Relaxed crystal structures

AlGe4 (R-3m), relaxed in r2SCAN:
{"group": "R-3m", "cell": {"a": 3.895, "c": 25.58}, "sites": [["Al", "3a", 0, 0, 0], ["Ge", "6c", 0, 0, 0.1844], ["Ge", "6c", 0, 0, 0.2803]]}

AlGe4 (I41/a), relaxed in r2SCAN:
{"group": "I4_1/a", "origin": 1, "cell": {"a": 9.032, "c": 5.738}, "sites": [["Al", "4a", 0, 0, 0], ["Ge", "16f", 0.3976, 0.1993, 0.0071]]}

AlGe4 (Pmma), relaxed in r2SCAN:
{"group": "Pmma", "cell": {"a": 4.01, "b": 3.999, "c": 53.879}, "sites": [["Ge", "2e", 0.25, 0, 0.0132], ["Ge", "2f", 0.25, 0.5, 0.0396], ["Ge", "2f", 0.75, 0.5, 0.0659], ["Ge", "2e", 0.75, 0, 0.0923], ["Ge", "2e", 0.25, 0, 0.1187], ["Ge", "2f", 0.25, 0.5, 0.1451], ["Ge", "2f", 0.75, 0.5, 0.1714], ["Ge", "2e", 0.75, 0, 0.1978], ["Ge", "2e", 0.25, 0, 0.2242], ["Ge", "2f", 0.25, 0.5, 0.2506], ["Ge", "2f", 0.75, 0.5, 0.2769], ["Ge", "2e", 0.75, 0, 0.3034], ["Ge", "2e", 0.25, 0, 0.3297], ["Ge", "2f", 0.25, 0.5, 0.3562], ["Ge", "2f", 0.75, 0.5, 0.3827], ["Ge", "2e", 0.75, 0, 0.4115], ["Al", "2e", 0.25, 0, 0.4429], ["Al", "2f", 0.75, 0.5, 0.4466], ["Al", "2e", 0.75, 0, 0.4823], ["Al", "2f", 0.25, 0.5, 0.4809]]}

AlGe4 (Cmmm), relaxed in r2SCAN:
{"group": "Cmmm", "cell": {"a": 4.011, "b": 109.995, "c": 3.991}, "sites": [["Al", "2a", 0, 0, 0], ["Al", "2c", 0.5, 0, 0.5], ["Al", "4i", 0.5, 0.0184, 0], ["Al", "4j", 0, 0.0186, 0.5], ["Al", "4i", 0, 0.0359, 0], ["Ge", "4i", 0.5, 0.0495, 0], ["Ge", "4j", 0.5, 0.0625, 0.5], ["Ge", "4j", 0, 0.0755, 0.5], ["Ge", "4i", 0, 0.0884, 0], ["Ge", "4i", 0.5, 0.1013, 0], ["Ge", "4j", 0.5, 0.1143, 0.5], ["Ge", "4j", 0, 0.1272, 0.5], ["Ge", "4i", 0, 0.1401, 0], ["Ge", "4i", 0.5, 0.153, 0], ["Ge", "4j", 0.5, 0.166, 0.5], ["Ge", "4j", 0, 0.1789, 0.5], ["Ge", "4i", 0, 0.1919, 0], ["Ge", "4i", 0.5, 0.2047, 0], ["Ge", "4j", 0.5, 0.2177, 0.5], ["Ge", "4j", 0, 0.2306, 0.5], ["Ge", "4i", 0, 0.2436, 0]]}

AlGe4 (Pmm2), relaxed in r2SCAN:
{"group": "Pmm2", "cell": {"a": 8.094, "b": 12.143, "c": 5.735}, "sites": [["Al", "1a", 0, 0, 0.5], ["Al", "2e", 0.267, 0, 0.2278], ["Al", "2g", 0, 0.1779, 0.7753], ["Ge", "1a", 0, 0, 0.001], ["Ge", "1c", 0.5, 0, 0.9653], ["Ge", "2g", 0, 0.3421, 0.0179], ["Ge", "2h", 0.5, 0.3317, 0.006], ["Ge", "4i", 0.2499, 0.3349, 0.2577], ["Ge", "4i", 0.2459, 0.1658, 0.4987], ["Ge", "2f", 0.2536, 0.5, 0.5112], ["Ge", "2h", 0.5, 0.1685, 0.7394], ["Ge", "1b", 0, 0.5, 0.7537], ["Ge", "1d", 0.5, 0.5, 0.7637]]}

AlGe4 (P-1), relaxed in r2SCAN:
{"group": "P-1", "cell": {"a": 10.742, "b": 10.74, "c": 10.748, "alpha": 110.94, "beta": 110.95, "gamma": 110.97}, "sites": [["Al", "2i", 0.5942, 0.8601, 0.7042], ["Al", "2i", 0.8263, 0.9187, 0.6523], ["Al", "2i", 0.546, 0.0935, 0.7652], ["Al", "2i", 0.6563, 0.8085, 0.9359], ["Ge", "2i", 0.1285, 0.1238, 0.1218], ["Ge", "2i", 0.1751, 0.4958, 0.7024], ["Ge", "2i", 0.2334, 0.8653, 0.2839], ["Ge", "2i", 0.2839, 0.2372, 0.8495], ["Ge", "2i", 0.3207, 0.5846, 0.4254], ["Ge", "2i", 0.3876, 0.966, 0.0196], ["Ge", "2i", 0.4407, 0.3414, 0.5929], ["Ge", "2i", 0.4907, 0.6859, 0.1787], ["Ge", "2i", 0.5996, 0.435, 0.3373], ["Ge", "2i", 0.698, 0.1757, 0.4926], ["Ge", "2i", 0.7612, 0.5479, 0.0775], ["Ge", "2i", 0.8607, 0.2797, 0.2306], ["Ge", "2i", 0.9256, 0.6643, 0.8218], ["Ge", "2i", 0.9571, 0.0185, 0.3907], ["Ge", "2i", 0.0161, 0.3858, 0.9627], ["Ge", "2i", 0.0767, 0.7559, 0.544]]}

AlGe4 (P-1), relaxed in r2SCAN:
{"group": "P-1", "cell": {"a": 3.988, "b": 5.689, "c": 38.876, "alpha": 92.32, "beta": 90.56, "gamma": 90.58}, "sites": [["Ge", "2i", 0.0015, 0.1316, 0.0259], ["Ge", "2i", 0.5034, 0.3827, 0.0258], ["Ge", "2i", 0.0084, 0.897, 0.0775], ["Ge", "2i", 0.5065, 0.6458, 0.0776], ["Ge", "2i", 0.0114, 0.1601, 0.1292], ["Ge", "2i", 0.5134, 0.4113, 0.1293], ["Ge", "2i", 0.0184, 0.9256, 0.1809], ["Ge", "2i", 0.5164, 0.6744, 0.181], ["Ge", "2i", 0.0213, 0.1887, 0.2326], ["Ge", "2i", 0.5234, 0.4401, 0.2327], ["Ge", "2i", 0.0284, 0.9539, 0.2842], ["Ge", "2i", 0.5264, 0.7034, 0.2845], ["Ge", "2i", 0.0305, 0.2186, 0.3357], ["Ge", "2i", 0.5345, 0.4677, 0.3361], ["Ge", "2i", 0.0376, 0.9858, 0.3872], ["Ge", "2i", 0.5302, 0.7239, 0.3885], ["Al", "2i", 0.2288, 0.1272, 0.4469], ["Al", "2i", 0.2666, 0.6067, 0.4456], ["Al", "2i", 0.7462, 0.3723, 0.4806], ["Al", "2i", 0.7647, 0.8654, 0.4801]]}

AlGe4 (Pmma), relaxed in r2SCAN:
{"group": "Pmma", "cell": {"a": 4.009, "b": 4.001, "c": 107.422}, "sites": [["Ge", "2e", 0.25, 0, 0.0066], ["Ge", "2f", 0.25, 0.5, 0.0198], ["Ge", "2f", 0.75, 0.5, 0.033], ["Ge", "2e", 0.75, 0, 0.0463], ["Ge", "2e", 0.25, 0, 0.0595], ["Ge", "2f", 0.25, 0.5, 0.0727], ["Ge", "2f", 0.75, 0.5, 0.0859], ["Ge", "2e", 0.75, 0, 0.0992], ["Ge", "2e", 0.25, 0, 0.1124], ["Ge", "2f", 0.25, 0.5, 0.1256], ["Ge", "2f", 0.75, 0.5, 0.1388], ["Ge", "2e", 0.75, 0, 0.1521], ["Ge", "2e", 0.25, 0, 0.1653], ["Ge", "2f", 0.25, 0.5, 0.1785], ["Ge", "2f", 0.75, 0.5, 0.1917], ["Ge", "2e", 0.75, 0, 0.2049], ["Ge", "2e", 0.25, 0, 0.2181], ["Ge", "2f", 0.25, 0.5, 0.2314], ["Ge", "2f", 0.75, 0.5, 0.2446], ["Ge", "2e", 0.75, 0, 0.2578], ["Ge", "2e", 0.25, 0, 0.271], ["Ge", "2f", 0.25, 0.5, 0.2843], ["Ge", "2f", 0.75, 0.5, 0.2975], ["Ge", "2e", 0.75, 0, 0.3107], ["Ge", "2e", 0.25, 0, 0.3239], ["Ge", "2f", 0.25, 0.5, 0.3372], ["Ge", "2f", 0.75, 0.5, 0.3504], ["Ge", "2e", 0.75, 0, 0.3636], ["Ge", "2e", 0.25, 0, 0.3769], ["Ge", "2f", 0.25, 0.5, 0.3901], ["Ge", "2f", 0.75, 0.5, 0.4035], ["Ge", "2e", 0.75, 0, 0.418], ["Al", "2e", 0.25, 0, 0.4338], ["Al", "2f", 0.75, 0.5, 0.4357], ["Al", "2e", 0.75, 0, 0.4538], ["Al", "2f", 0.25, 0.5, 0.453], ["Al", "2e", 0.25, 0, 0.4721], ["Al", "2f", 0.75, 0.5, 0.4722], ["Al", "2e", 0.75, 0, 0.4908], ["Al", "2f", 0.25, 0.5, 0.4907]]}

AlGe12 (P-43m), no spin, relaxed in r2SCAN:
{"group": "P-43m", "cell": {"a": 11.391}, "sites": [["Al", "1a", 0, 0, 0], ["Al", "4e", 0.1349, 0.1349, 0.1349], ["Ge", "12i", 0.3764, 0.3764, 0.1254], ["Ge", "12i", 0.1246, 0.1246, 0.6264], ["Ge", "4e", 0.6248, 0.6248, 0.6248], ["Ge", "6f", 0.2467, 0, 0], ["Ge", "6g", 0.2496, 0.5, 0.5], ["Ge", "12h", 0.2495, 0.5, 0], ["Ge", "4e", 0.2568, 0.2568, 0.2568], ["Ge", "4e", 0.7499, 0.7499, 0.7499]]}

AlGe4 (Cmcm), relaxed in r2SCAN:
{"group": "Cmcm", "cell": {"a": 4.032, "b": 108.959, "c": 4}, "sites": [["Al", "4c", 0, 0.2017, 0.25], ["Al", "4c", 0, 0.2317, 0.25], ["Al", "4c", 0, 0.2686, 0.25], ["Al", "4c", 0, 0.7489, 0.25], ["Ge", "4c", 0, 0.0455, 0.25], ["Ge", "4c", 0, 0.0976, 0.25], ["Ge", "4c", 0, 0.1497, 0.25], ["Ge", "4c", 0, 0.3241, 0.25], ["Ge", "4c", 0, 0.3763, 0.25], ["Ge", "4c", 0, 0.4284, 0.25], ["Ge", "4c", 0, 0.4805, 0.25], ["Ge", "4c", 0, 0.5326, 0.25], ["Ge", "4c", 0, 0.5847, 0.25], ["Ge", "4c", 0, 0.6367, 0.25], ["Ge", "4c", 0, 0.6889, 0.25], ["Ge", "4c", 0, 0.7838, 0.25], ["Ge", "4c", 0, 0.8372, 0.25], ["Ge", "4c", 0, 0.8893, 0.25], ["Ge", "4c", 0, 0.9414, 0.25], ["Ge", "4c", 0, 0.9935, 0.25]]}

AlGe4 (Cmcm), no spin, relaxed in r2SCAN:
{"group": "Cmcm", "cell": {"a": 4.019, "b": 215.718, "c": 4.008}, "sites": [["Ge", "4c", 0, 0.9967, 0.25], ["Ge", "4c", 0, 0.4901, 0.25], ["Ge", "4c", 0, 0.5164, 0.25], ["Ge", "4c", 0, 0.023, 0.25], ["Ge", "4c", 0, 0.9704, 0.25], ["Ge", "4c", 0, 0.4638, 0.25], ["Ge", "4c", 0, 0.5427, 0.25], ["Ge", "4c", 0, 0.0493, 0.25], ["Ge", "4c", 0, 0.9441, 0.25], ["Ge", "4c", 0, 0.4375, 0.25], ["Ge", "4c", 0, 0.5691, 0.25], ["Ge", "4c", 0, 0.0756, 0.25], ["Ge", "4c", 0, 0.9178, 0.25], ["Ge", "4c", 0, 0.4112, 0.25], ["Ge", "4c", 0, 0.5954, 0.25], ["Ge", "4c", 0, 0.1019, 0.25], ["Ge", "4c", 0, 0.8915, 0.25], ["Ge", "4c", 0, 0.3849, 0.25], ["Ge", "4c", 0, 0.6217, 0.25], ["Ge", "4c", 0, 0.1282, 0.25], ["Ge", "4c", 0, 0.8652, 0.25], ["Ge", "4c", 0, 0.3586, 0.25], ["Ge", "4c", 0, 0.648, 0.25], ["Ge", "4c", 0, 0.1546, 0.25], ["Ge", "4c", 0, 0.8389, 0.25], ["Ge", "4c", 0, 0.3323, 0.25], ["Ge", "4c", 0, 0.6743, 0.25], ["Ge", "4c", 0, 0.1809, 0.25], ["Ge", "4c", 0, 0.8125, 0.25], ["Ge", "4c", 0, 0.3059, 0.25], ["Ge", "4c", 0, 0.7007, 0.25], ["Al", "4c", 0, 0.2072, 0.25], ["Ge", "4c", 0, 0.7855, 0.25], ["Al", "4c", 0, 0.2224, 0.25], ["Al", "4c", 0, 0.2777, 0.25], ["Al", "4c", 0, 0.7313, 0.25], ["Al", "4c", 0, 0.7681, 0.25], ["Al", "4c", 0, 0.2408, 0.25], ["Al", "4c", 0, 0.2592, 0.25], ["Al", "4c", 0, 0.7499, 0.25]]}
